Relaxed structures: Fd-3m LaMg2(100) on Pm-3m RbHgF3(100)

1 cell of LaMg2(100) on 2 of RbHgF3(100), with [01-1] along [011]; the film is strained by +3.4% and +3.4% in the plane and −1.6% along its normal. The learned potential PET-MAD placed the film on the substrate, for up to three pairs of terminations. DFT then relaxed up to 6 Å on each side of the interface, with the rest of the substrate held and the rest of the film rigid, and the same atoms of each slab alone.

The interface (30 F, 10 Hg, 6 La, 12 Mg and 10 Rb atoms), relaxed in r2SCAN+rVV10:
68
Lattice="4.5295 4.5295 0 -4.5295 4.5295 0 0 0 50.4" pbc="T T F"
F -0.006 2.257 7.738
Hg 2.259 2.261 7.656
F -2.271 4.522 7.725
F 2.259 4.522 7.725
F -0.006 6.787 7.738
Hg 2.259 6.791 7.656
Rb -0.006 4.523 9.892
Rb 4.524 4.523 9.892
F 2.259 2.259 9.956
F 2.259 6.789 9.956
Hg -2.265 2.265 12.207
F 0 2.265 12.207
Hg 2.265 2.265 12.207
F -2.265 4.53 12.207
F 2.265 4.529 12.207
F 0 6.794 12.207
Rb 0 0 14.472
F -2.265 2.265 14.472
F 2.265 2.265 14.472
Rb 0 4.53 14.472
Hg -2.265 2.265 16.736
F 0 2.265 16.736
Hg 2.265 2.265 16.736
F -2.265 4.53 16.736
F 2.265 4.529 16.736
F 0 6.794 16.736
Rb 0 0 19.001
F -2.265 2.265 19.001
F 2.265 2.265 19.001
Rb 0 4.53 19.001
Hg -2.265 2.265 21.266
F 0 2.265 21.266
Hg 2.265 2.265 21.266
F -2.265 4.53 21.266
F 2.265 4.529 21.266
F 0 6.794 21.266
Rb 0.304 4.546 23.3
Rb 4.275 4.67 23.318
F 1.919 2.217 23.466
F 2.276 6.751 23.611
Hg -2.245 3.512 25.52
F 2.352 3.726 25.718
Hg -2.213 6.116 25.711
F 0.48 6.747 26.107
F -0.478 2.187 26.158
Rb 0.449 4.407 27.528
Rb 4.155 4.413 27.567
F 2.184 2.576 28.451
F -1.981 4.343 29.414
F 0.212 6.485 29.548
Mg -1.704 6.217 29.932
La -2.941 3.019 31.053
Mg 0.451 1.857 32.21
Mg 2.656 4.089 32.222
La -0.842 5.351 33.51
Mg 2.665 6.381 34.342
Mg 0.409 8.63 34.345
La 1.58 2.925 35.39
Mg -1.847 4.088 36.549
Mg 0.418 6.354 36.548
La 3.81 5.228 37.59
Mg -1.853 6.36 38.641
Mg 0.426 4.079 38.665
La 1.535 7.492 39.753
Mg 0.422 1.797 40.816
Mg 2.703 4.078 40.819
La -0.745 5.244 41.674
Mg 0.7 8.332 42.689

The strained slab of Fd-3m LaMg2(100) alone (6 La and 12 Mg atoms), relaxed in r2SCAN+rVV10:
18
Lattice="4.5295 4.5295 0 -4.5295 4.5295 0 0 0 25.6" pbc="T T F"
Mg -1.728 6.104 6.618
La 1.386 7.521 7.651
Mg 0.275 1.85 8.485
Mg 2.531 4.104 8.485
La -0.859 5.24 9.61
Mg 2.535 6.378 10.667
Mg 0.259 8.655 10.681
La 1.372 3.013 11.727
Mg -2.002 4.121 12.806
Mg 0.264 6.386 12.806
La 3.656 5.261 13.847
Mg 0.272 4.112 14.922
Mg -2.007 6.393 14.898
La 1.38 7.525 16.01
Mg 0.268 1.83 17.073
Mg 2.549 4.111 17.076
La -0.899 5.277 17.932
Mg 0.546 8.365 18.946
